Relaxed crystal structures

Ta4Tc (R-3m), relaxed in r2SCAN:
{"group": "R-3m", "cell": {"a": 4.572, "c": 14.165}, "sites": [["Tc", "3a", 0, 0, 0], ["Ta", "6c", 0, 0, 0.1943], ["Ta", "6c", 0, 0, 0.3966]]}

Ta3W2 (I4/mmm), relaxed in r2SCAN:
{"group": "I4/mmm", "cell": {"a": 3.241, "c": 16.232}, "sites": [["Ta", "2a", 0, 0, 0], ["Ta", "4e", 0, 0, 0.1961], ["W", "4e", 0, 0, 0.4]]}

TaNb2W2 (Cmcm), relaxed in r2SCAN:
{"group": "Cmcm", "cell": {"a": 3.236, "b": 22.89, "c": 4.599}, "sites": [["Ta", "4c", 0, 0.1477, 0.25], ["Nb", "4c", 0, 0.7526, 0.25], ["Nb", "4c", 0, 0.9502, 0.25], ["W", "4c", 0, 0.3509, 0.25], ["W", "4c", 0, 0.5494, 0.25]]}

TaNb2W2 (I4/mmm), relaxed in r2SCAN:
{"group": "I4/mmm", "cell": {"a": 3.238, "c": 16.236}, "sites": [["Ta", "2a", 0, 0, 0], ["Nb", "4e", 0, 0, 0.1967], ["W", "4e", 0, 0, 0.4]]}

HfTa4Mo5 (P4/mmm), relaxed in r2SCAN:
{"group": "P4/mmm", "cell": {"a": 3.228, "c": 16.241}, "sites": [["Hf", "1a", 0, 0, 0], ["Ta", "2g", 0, 0, 0.2031], ["Ta", "2g", 0, 0, 0.4014], ["Mo", "1d", 0.5, 0.5, 0.5], ["Mo", "2h", 0.5, 0.5, 0.107], ["Mo", "2h", 0.5, 0.5, 0.3026]]}

HfTa4Mo5 (R-3m), relaxed in r2SCAN:
{"group": "R-3m", "cell": {"a": 4.569, "c": 28.044}, "sites": [["Hf", "3a", 0, 0, 0], ["Ta", "6c", 0, 0, 0.2], ["Ta", "6c", 0, 0, 0.4004], ["Mo", "6c", 0, 0, 0.1017], ["Mo", "6c", 0, 0, 0.2986], ["Mo", "3b", 0, 0, 0.5]]}
